Relaxed structures: I-43m Pd16S7(110) on Fm-3m TiC(100)

2 cells of Pd16S7(110) on 12 of TiC(100), with [001] along [011]; the film is strained by +2.5% and −3.4% in the plane and +0.6% along its normal. The learned potential PET-MAD placed the film on the substrate, for up to three pairs of terminations. DFT then relaxed up to 6 Å on each side of the interface, with the rest of the substrate held and the rest of the film rigid, and the same atoms of each slab alone.

The interface (72 C, 64 Pd, 28 S and 72 Ti atoms), relaxed in r2SCAN+rVV10:
236
Lattice="9.1767 0 0 0 12.2356 0 0 0 38.4" pbc="T T F"
C -0.001 0 7.249
C 3.058 0 7.249
C 6.117 0 7.249
C -0.001 3.059 7.249
C 3.058 3.059 7.249
C 6.117 3.059 7.249
C -0.001 6.118 7.249
C 3.058 6.118 7.249
C 6.117 6.118 7.249
C -0.001 9.177 7.249
C 3.058 9.177 7.249
C 6.117 9.177 7.249
Ti 1.528 1.53 7.349
Ti 4.587 1.53 7.349
Ti 7.646 1.53 7.349
Ti 1.528 4.589 7.349
Ti 4.587 4.589 7.349
Ti 7.646 4.589 7.349
Ti 1.528 7.648 7.349
Ti 4.587 7.648 7.349
Ti 7.646 7.648 7.349
Ti 1.528 10.707 7.349
Ti 4.587 10.707 7.349
Ti 7.646 10.707 7.349
Ti 3.058 0.002 9.438
Ti 6.117 0.002 9.438
Ti 9.176 0.002 9.438
C 1.528 1.529 9.422
C 4.587 1.529 9.422
C 7.645 1.529 9.422
Ti 3.058 3.061 9.438
Ti 6.117 3.061 9.438
Ti 9.176 3.061 9.438
C 1.528 4.588 9.422
C 4.587 4.588 9.422
C 7.645 4.588 9.422
Ti 3.058 6.12 9.438
Ti 6.117 6.12 9.438
Ti 9.176 6.12 9.438
C 1.528 7.647 9.422
C 4.587 7.647 9.422
C 7.645 7.647 9.422
Ti 3.058 9.178 9.438
Ti 6.117 9.178 9.438
Ti 9.176 9.178 9.438
C 1.528 10.706 9.422
C 4.587 10.706 9.422
C 7.645 10.706 9.422
C 0 -0.001 11.575
C 3.058 -0.001 11.575
C 6.117 -0.001 11.575
Ti 1.528 1.532 11.583
Ti 4.587 1.532 11.583
Ti 7.646 1.532 11.583
C 0 3.058 11.575
C 3.058 3.058 11.575
C 6.117 3.058 11.575
Ti 1.528 4.591 11.583
Ti 4.587 4.591 11.583
Ti 7.646 4.591 11.583
C 0 6.117 11.575
C 3.058 6.117 11.575
C 6.117 6.117 11.575
Ti 1.528 7.649 11.583
Ti 4.587 7.649 11.583
Ti 7.646 7.649 11.583
C 0 9.176 11.575
C 3.058 9.176 11.575
C 6.117 9.176 11.575
Ti 1.528 10.708 11.583
Ti 4.587 10.708 11.583
Ti 7.646 10.708 11.583
Ti 0.003 0.002 13.74
Ti 3.052 0 13.74
C 1.527 1.528 13.745
Ti 0.008 3.057 13.74
Ti 3.056 3.06 13.735
Ti 6.124 3.063 13.725
C 4.593 4.589 13.732
C 7.653 4.589 13.741
Ti 0.008 6.121 13.74
Ti 3.056 6.118 13.735
Ti 6.124 6.115 13.725
C 1.527 7.65 13.745
Ti 0.003 9.176 13.739
Ti 3.052 9.178 13.74
Ti 6.116 9.181 13.729
C 4.582 10.707 13.735
C 7.649 10.707 13.747
Ti 6.116 12.233 13.729
C 4.588 1.528 13.751
C 7.652 1.529 13.753
C 1.536 4.589 13.757
C 4.588 7.65 13.751
C 7.652 7.649 13.753
C 1.528 10.707 13.774
C 3.051 0.008 15.929
C 6.117 0.004 15.875
Ti 1.535 1.535 15.907
Ti 4.601 1.538 15.86
Ti 7.636 1.533 15.868
C 0.009 3.058 15.915
C 3.076 3.056 15.907
C 6.13 3.058 15.894
Ti 1.545 4.589 15.898
Ti 4.598 4.589 15.853
Ti 7.671 4.589 15.878
C 0.009 6.12 15.914
C 3.076 6.121 15.906
C 6.13 6.12 15.894
Ti 1.535 7.643 15.907
Ti 4.601 7.639 15.86
Ti 7.636 7.645 15.867
C 3.052 9.17 15.929
C 6.117 9.173 15.875
C 9.168 9.182 15.945
Ti 1.517 10.707 15.906
Ti 4.569 10.707 15.876
Ti 7.649 10.707 15.878
C 9.168 12.231 15.945
Ti 6.098 9.216 17.934
Ti 6.098 12.197 17.934
Ti 3.078 0.043 18.007
Ti 9.119 0.035 18.037
C 1.511 1.534 18.032
Ti 0.015 3.052 18.001
Ti 3.12 3.088 18
Ti 6.128 3.103 17.983
C 4.597 4.589 17.981
C 7.691 4.589 18.014
Ti 0.015 6.126 17.999
Ti 3.121 6.09 17.999
Ti 6.128 6.075 17.982
C 1.51 7.644 18.03
Ti 3.078 9.135 18.008
Ti 9.119 9.142 18.036
C 4.572 10.706 17.97
C 7.621 1.531 18.137
C 1.589 4.589 18.11
C 7.621 7.647 18.137
C 7.623 10.707 18.1
C 4.635 1.534 18.165
C 4.636 7.644 18.166
C 1.499 10.707 18.183
Pd 6.171 1.41 19.977
Pd 1.751 1.772 20.034
Pd 1.748 7.406 20.029
Pd 6.173 7.765 19.978
S 1.769 10.7 19.966
Pd 4.311 10.713 19.994
Pd 8.193 4.593 20.053
Pd 1.822 4.59 20.215
Pd 7.065 10.706 20.2
S 5.922 4.578 20.538
Pd 4.321 3.052 21.046
Pd 4.329 6.114 21.042
Pd 0.135 9.305 20.963
Pd 0.141 12.102 20.961
S 7.766 1.443 21.601
S 7.759 7.731 21.611
S 3.072 1.38 21.814
S 3.08 7.789 21.8
Pd 0.105 3.046 22.072
Pd 0.106 6.135 22.078
Pd 4.786 9.208 22.158
Pd 4.788 12.206 22.169
S 6.464 10.704 22.514
S 1.712 4.589 22.648
Pd 6.896 4.592 22.623
Pd 2.412 10.713 22.574
Pd 6.175 2.068 23.134
Pd 6.16 7.112 23.142
Pd 1.452 0.944 23.268
Pd 4.167 4.584 23.262
Pd 1.466 8.239 23.257
Pd 8.801 10.705 23.276
Pd 8.417 2.507 24.749
S 4.617 2.717 24.735
Pd 1.974 3.226 24.727
Pd 1.99 5.981 24.735
S 4.582 6.467 24.729
Pd 3.846 8.625 24.749
Pd 6.593 9.335 24.71
S 3.036 10.719 24.75
Pd 6.592 12.101 24.726
S 9.067 0.337 24.807
Pd 3.842 0.576 24.757
S 7.644 4.599 24.755
Pd 8.417 6.69 24.755
S 9.1 8.844 24.809
Pd 4.174 4.576 26.193
Pd 8.763 10.694 26.193
Pd 1.513 1.045 26.314
Pd 6.146 2.043 26.33
Pd 6.101 7.163 26.314
Pd 1.557 8.161 26.33
S 1.617 4.606 26.747
S 6.205 10.724 26.747
Pd 6.894 4.607 26.898
Pd 2.306 10.725 26.898
Pd 4.576 0.015 27.391
Pd 9.162 3.083 27.392
Pd 9.165 6.133 27.391
Pd 4.573 9.2 27.392
S 7.587 1.527 27.979
S 2.983 1.558 27.954
S 2.998 7.644 27.979
S 7.571 7.676 27.954
Pd 4.609 3.075 28.407
Pd 4.614 6.114 28.403
Pd 0.021 9.193 28.407
Pd 0.025 12.231 28.403
Pd 2.418 4.6 28.983
Pd 7.006 10.717 28.983
S 6.209 4.596 29.091
S 1.621 10.714 29.091
Pd 6.059 0.939 29.605
Pd 1.475 2.136 29.599
Pd 8.918 4.603 29.649
Pd 1.471 7.057 29.605
Pd 6.064 8.254 29.599
Pd 4.33 10.721 29.649
Pd 6.768 3.179 30.842
Pd 6.758 6.013 30.84
Pd 2.179 9.297 30.842
Pd 2.17 12.13 30.84
Pd 8.612 0.574 30.963
Pd 4.026 2.514 30.964
Pd 4.023 6.692 30.963
Pd 8.614 8.632 30.964
S 3.185 4.602 31.143
S 7.773 10.72 31.143
S 4.486 0.282 31.188
S 9.086 2.806 31.185
S 9.074 6.4 31.188
S 4.498 8.924 31.185

The strained slab of I-43m Pd16S7(110) alone (64 Pd and 28 S atoms), relaxed in r2SCAN+rVV10:
92
Lattice="9.1767 0 0 0 12.2356 0 0 0 25.6" pbc="T T F"
Pd 8.784 4.603 7.231
Pd 4.192 10.717 7.228
Pd 5.958 0.892 7.358
Pd 1.369 2.168 7.356
Pd 1.356 7.009 7.359
Pd 5.949 8.28 7.357
S 6.447 4.586 7.483
S 1.856 10.716 7.482
Pd 2.342 4.592 7.977
Pd 6.926 10.704 7.975
Pd 4.736 3.161 8.167
Pd 4.736 6.013 8.164
Pd 0.149 9.284 8.164
Pd 0.145 12.139 8.168
S 7.729 1.434 8.58
S 3.131 1.644 8.598
S 3.146 7.554 8.558
S 7.726 7.757 8.581
Pd 4.529 0.015 9.429
Pd 9.12 3.067 9.425
Pd 9.117 6.131 9.439
Pd 4.531 9.185 9.426
Pd 6.859 4.597 9.766
Pd 2.27 10.718 9.764
S 1.572 4.598 10.089
S 6.16 10.716 10.088
Pd 1.651 1.069 10.279
Pd 6.257 2.007 10.269
Pd 6.246 7.187 10.269
Pd 1.677 8.123 10.256
Pd 4.099 4.587 10.478
Pd 8.685 10.704 10.476
S 0.089 0.367 11.879
S 4.713 2.7 11.886
S 7.618 4.605 11.919
S 4.685 6.486 11.873
S 0.134 8.817 11.878
S 3.028 10.719 11.918
Pd 3.848 0.594 11.987
Pd 8.439 2.491 11.981
Pd 1.983 3.204 11.964
Pd 1.994 6.006 11.962
Pd 8.437 6.717 11.988
Pd 3.85 8.605 11.979
Pd 6.57 9.32 11.961
Pd 6.581 12.121 11.965
Pd 4.236 4.574 13.387
Pd 8.824 10.692 13.387
Pd 1.574 1.042 13.508
Pd 6.207 2.041 13.525
Pd 6.163 7.16 13.508
Pd 1.619 8.159 13.525
S 1.679 4.604 13.941
S 6.267 10.721 13.941
Pd 6.956 4.605 14.093
Pd 2.368 10.723 14.093
Pd 4.638 0.013 14.585
Pd 0.046 3.08 14.587
Pd 0.05 6.13 14.585
Pd 4.635 9.198 14.587
S 3.044 1.555 15.149
S 7.633 7.673 15.149
S 7.649 1.524 15.173
S 3.06 7.642 15.173
Pd 4.671 3.072 15.601
Pd 4.675 6.111 15.598
Pd 0.083 9.19 15.601
Pd 0.087 12.229 15.598
Pd 2.48 4.597 16.177
Pd 7.068 10.715 16.177
S 6.271 4.594 16.285
S 1.683 10.711 16.285
Pd 6.121 0.936 16.8
Pd 1.537 2.133 16.794
Pd 8.98 4.601 16.843
Pd 1.532 7.054 16.8
Pd 6.125 8.251 16.794
Pd 4.391 10.719 16.843
Pd 6.83 3.176 18.037
Pd 6.82 6.01 18.034
Pd 2.241 9.294 18.037
Pd 2.231 12.128 18.034
Pd 8.674 0.572 18.158
Pd 4.087 2.511 18.158
Pd 4.085 6.689 18.158
Pd 8.675 8.629 18.158
S 3.246 4.6 18.338
S 7.835 10.718 18.338
S 4.547 0.28 18.382
S 9.148 2.803 18.379
S 9.136 6.398 18.382
S 4.56 8.921 18.379

The interface (72 C, 64 Pd, 28 S and 72 Ti atoms), relaxed in r2SCAN+rVV10:
236
Lattice="9.1767 0 0 0 12.2356 0 0 0 38.4" pbc="T T F"
C -0.001 0 7.193
C 3.058 0 7.193
C 6.117 0 7.193
C -0.001 3.059 7.193
C 3.058 3.059 7.193
C 6.117 3.059 7.193
C -0.001 6.118 7.193
C 3.058 6.118 7.193
C 6.117 6.118 7.193
C -0.001 9.177 7.193
C 3.058 9.177 7.193
C 6.117 9.177 7.193
Ti 1.528 1.53 7.294
Ti 4.587 1.53 7.294
Ti 7.646 1.53 7.294
Ti 1.528 4.589 7.294
Ti 4.587 4.589 7.294
Ti 7.646 4.589 7.294
Ti 1.528 7.648 7.294
Ti 4.587 7.648 7.294
Ti 7.646 7.648 7.294
Ti 1.528 10.707 7.294
Ti 4.587 10.707 7.294
Ti 7.646 10.707 7.294
Ti 3.058 0.002 9.383
Ti 6.117 0.002 9.383
Ti 9.176 0.002 9.383
C 1.528 1.529 9.366
C 4.587 1.529 9.366
C 7.645 1.529 9.366
Ti 3.058 3.061 9.383
Ti 6.117 3.061 9.383
Ti 9.176 3.061 9.383
C 1.528 4.588 9.366
C 4.587 4.588 9.366
C 7.645 4.588 9.366
Ti 3.058 6.12 9.383
Ti 6.117 6.12 9.383
Ti 9.176 6.12 9.383
C 1.528 7.647 9.366
C 4.587 7.647 9.366
C 7.645 7.647 9.366
Ti 3.058 9.178 9.383
Ti 6.117 9.178 9.383
Ti 9.176 9.178 9.383
C 1.528 10.706 9.366
C 4.587 10.706 9.366
C 7.645 10.706 9.366
C 0 -0.001 11.52
C 3.058 -0.001 11.52
C 6.117 -0.001 11.52
Ti 1.528 1.532 11.527
Ti 4.587 1.532 11.527
Ti 7.646 1.532 11.527
C 0 3.058 11.52
C 3.058 3.058 11.52
C 6.117 3.058 11.52
Ti 1.528 4.591 11.527
Ti 4.587 4.591 11.527
Ti 7.646 4.591 11.527
C 0 6.117 11.52
C 3.058 6.117 11.52
C 6.117 6.117 11.52
Ti 1.528 7.649 11.527
Ti 4.587 7.649 11.527
Ti 7.646 7.649 11.527
C 0 9.176 11.52
C 3.058 9.176 11.52
C 6.117 9.176 11.52
Ti 1.528 10.708 11.527
Ti 4.587 10.708 11.527
Ti 7.646 10.708 11.527
Ti 3.058 -0.001 13.683
Ti 6.117 0.004 13.678
Ti 9.175 -0.001 13.682
C 1.526 1.534 13.699
C 4.591 1.534 13.691
C 7.649 1.532 13.711
Ti 0.003 3.059 13.677
Ti 3.059 3.059 13.687
Ti 6.115 3.059 13.681
C 1.526 4.585 13.699
C 4.591 4.585 13.691
C 7.649 4.587 13.711
Ti 3.058 6.12 13.683
Ti 6.117 6.115 13.678
Ti 9.175 6.12 13.682
C 1.521 7.647 13.693
C 4.583 7.645 13.675
C 7.647 7.644 13.686
Ti 0 9.177 13.68
Ti 3.049 9.177 13.669
Ti 6.112 9.177 13.68
C 1.521 10.707 13.693
C 4.583 10.709 13.675
C 7.647 10.711 13.686
C 6.122 0.007 15.84
Ti 1.541 1.516 15.838
Ti 4.588 1.525 15.832
Ti 7.651 1.522 15.823
Ti 1.541 4.603 15.837
Ti 4.588 4.593 15.831
Ti 7.651 4.596 15.823
C 3.05 6.124 15.832
C 6.122 6.112 15.84
Ti 1.526 7.645 15.832
Ti 7.633 7.645 15.82
Ti 4.571 7.653 15.805
C 6.11 9.177 15.808
C 9.16 9.177 15.838
Ti 1.526 10.71 15.832
Ti 4.571 10.702 15.806
Ti 7.633 10.708 15.82
C 3.05 12.23 15.832
C 9.175 0.006 15.88
C 3.064 3.059 15.859
C 6.136 3.059 15.887
C 9.163 3.059 15.894
C 9.175 6.112 15.88
C 3.041 9.177 15.864
Ti 3.088 3.059 17.944
Ti 6.107 3.059 17.949
Ti 6.064 6.166 17.912
C 4.596 7.648 17.914
Ti 6.062 9.177 17.93
Ti 9.14 9.176 17.89
C 4.595 10.705 17.915
Ti 6.064 12.188 17.914
C 1.572 1.521 18.006
C 4.599 1.524 17.979
Ti 0.111 3.059 17.968
C 1.572 4.597 18.007
C 4.599 4.594 17.979
Ti 0.015 6.147 17.978
Ti 3.096 6.148 17.984
C 1.483 7.662 18.024
C 7.626 7.666 17.975
Ti 3.055 9.177 17.966
C 1.483 10.691 18.024
C 7.626 10.687 17.976
Ti 0.015 12.206 17.978
Ti 3.096 12.207 17.986
C 7.677 1.529 18.211
C 7.677 4.59 18.211
S 7.267 1.03 19.878
S 7.262 5.089 19.878
Pd 4.757 1.661 20.05
Pd 7.357 7.611 20.041
Pd 7.355 10.741 20.041
Pd 1.915 1.334 20.112
Pd 4.764 4.451 20.051
Pd 1.929 4.788 20.112
Pd 0.919 7.778 20.129
Pd 0.915 10.567 20.13
S 3.081 6.845 20.357
S 5.622 9.178 20.408
S 3.067 11.515 20.356
S 0.357 3.068 20.451
Pd 3.274 9.178 20.941
Pd 7.196 3.058 21.444
Pd 9.017 0.486 21.591
Pd 9.015 5.616 21.582
Pd 4.725 6.559 21.849
Pd 4.727 11.778 21.836
S 4.774 3.051 22.089
S 0.299 9.167 22.062
Pd 0.821 3.05 22.602
Pd 5.504 9.168 22.637
Pd 3.093 1.526 22.726
Pd 3.095 4.569 22.725
Pd 7.798 7.693 22.776
Pd 7.8 10.638 22.776
S 1.444 0.035 23.229
S 1.456 6.071 23.207
S 6.266 6.147 23.425
S 6.279 12.198 23.399
Pd 3.042 7.653 23.801
Pd 3.049 10.704 23.81
Pd 7.747 1.594 23.888
Pd 7.756 4.528 23.895
Pd 5.411 3.066 24.346
Pd 0.847 9.182 24.335
S 0.149 3.053 24.719
S 4.565 9.172 24.676
Pd 4.666 0.504 24.935
Pd 0.077 6.622 24.935
Pd 4.623 5.62 24.951
Pd 0.035 11.738 24.951
Pd 2.695 3.033 25.071
Pd 7.283 9.151 25.071
Pd 6.909 0.974 26.508
Pd 0.443 1.648 26.519
S 6.066 3.063 26.519
Pd 0.444 4.47 26.503
Pd 6.905 5.152 26.5
Pd 2.32 7.092 26.508
Pd 5.031 7.766 26.519
S 1.478 9.181 26.519
Pd 5.033 10.588 26.503
Pd 2.316 11.27 26.5
S 3.145 1.157 26.571
S 3.12 4.96 26.581
S 7.733 7.274 26.571
S 7.708 11.078 26.581
Pd 2.589 3.047 28.006
Pd 7.178 9.165 28.006
Pd 4.71 0.472 28.175
Pd 4.698 5.644 28.175
Pd 0.121 6.59 28.175
Pd 0.109 11.762 28.175
S 0.09 3.063 28.381
S 4.678 9.181 28.381
Pd 5.297 3.06 28.657
Pd 0.709 9.177 28.657
Pd 7.649 1.565 29.067
Pd 7.646 4.561 29.058
Pd 3.06 7.683 29.067
Pd 3.058 10.679 29.058
S 1.589 0.025 29.883
S 1.597 6.09 29.884
S 6.178 6.143 29.883
S 6.186 12.208 29.884
Pd 3.149 1.594 30.272
Pd 3.149 4.512 30.268
Pd 7.737 7.712 30.272
Pd 7.737 10.63 30.268
Pd 0.792 3.055 30.534
Pd 5.38 9.172 30.534
S 4.831 3.054 30.946
S 0.243 9.172 30.946
Pd 9.047 0.584 31.191
Pd 7.146 3.065 31.235
Pd 9.054 5.53 31.188
Pd 4.459 6.701 31.191
Pd 2.558 9.183 31.235
Pd 4.465 11.648 31.188

The strained slab of I-43m Pd16S7(110) alone (64 Pd and 28 S atoms), relaxed in r2SCAN+rVV10:
92
Lattice="9.1767 0 0 0 12.2356 0 0 0 25.6" pbc="T T F"
S 7.592 1.27 7.214
S 7.584 4.834 7.212
S 3.003 7.388 7.214
S 2.995 10.951 7.212
S 1.771 3.052 7.276
S 6.36 9.17 7.276
Pd 2.427 0.906 7.425
Pd 2.431 5.197 7.423
Pd 7.016 7.024 7.425
Pd 7.02 11.315 7.423
Pd 5.281 1.615 7.593
Pd 5.276 4.482 7.599
Pd 0.692 7.732 7.593
Pd 0.688 10.6 7.599
Pd 9.13 0.616 8.828
Pd 7.414 3.053 8.759
Pd 9.131 5.482 8.819
Pd 4.542 6.734 8.828
Pd 2.826 9.171 8.759
Pd 4.543 11.6 8.819
S 4.74 3.043 9.309
S 0.152 9.161 9.309
Pd 0.958 3.05 9.443
Pd 5.546 9.168 9.442
Pd 3.12 1.516 9.968
Pd 3.126 4.57 9.967
Pd 7.708 7.634 9.968
Pd 7.714 10.688 9.967
S 1.466 0.034 10.48
S 1.482 6.064 10.458
S 6.054 6.152 10.48
S 6.07 12.181 10.458
Pd 7.649 1.509 11.027
Pd 7.656 4.605 11.031
Pd 3.061 7.627 11.027
Pd 3.068 10.723 11.031
Pd 5.41 3.061 11.496
Pd 0.822 9.179 11.496
S 0.101 3.053 11.643
S 4.69 9.171 11.643
Pd 4.62 0.499 12.093
Pd 4.578 5.615 12.109
Pd 0.032 6.617 12.093
Pd 9.166 11.733 12.109
Pd 2.649 3.028 12.229
Pd 7.237 9.146 12.229
Pd 6.863 0.969 13.666
S 3.099 1.152 13.729
Pd 0.397 1.644 13.677
S 6.02 3.058 13.677
Pd 0.398 4.466 13.661
S 3.074 4.955 13.739
Pd 6.859 5.147 13.659
Pd 2.274 7.087 13.666
S 7.687 7.27 13.729
Pd 4.985 7.761 13.677
S 1.432 9.176 13.677
Pd 4.987 10.583 13.661
S 7.662 11.073 13.739
Pd 2.271 11.265 13.659
Pd 2.543 3.042 15.164
Pd 7.132 9.16 15.164
Pd 4.664 0.467 15.333
Pd 4.652 5.639 15.333
Pd 0.075 6.585 15.333
Pd 0.063 11.757 15.333
S 0.044 3.058 15.539
S 4.632 9.176 15.539
Pd 5.251 3.055 15.815
Pd 0.663 9.173 15.815
Pd 7.603 1.56 16.225
Pd 7.6 4.556 16.216
Pd 3.014 7.678 16.225
Pd 3.012 10.674 16.216
S 1.543 0.021 17.041
S 1.552 6.086 17.042
S 6.132 6.139 17.041
S 6.14 12.204 17.042
Pd 3.103 1.589 17.43
Pd 3.103 4.508 17.426
Pd 7.691 7.707 17.43
Pd 7.691 10.625 17.426
Pd 0.746 3.05 17.692
Pd 5.335 9.168 17.692
S 4.785 3.049 18.105
S 0.197 9.167 18.105
Pd 9.002 0.579 18.349
Pd 9.008 5.526 18.346
Pd 4.413 6.697 18.349
Pd 4.42 11.643 18.346
Pd 7.101 3.061 18.393
Pd 2.512 9.179 18.393
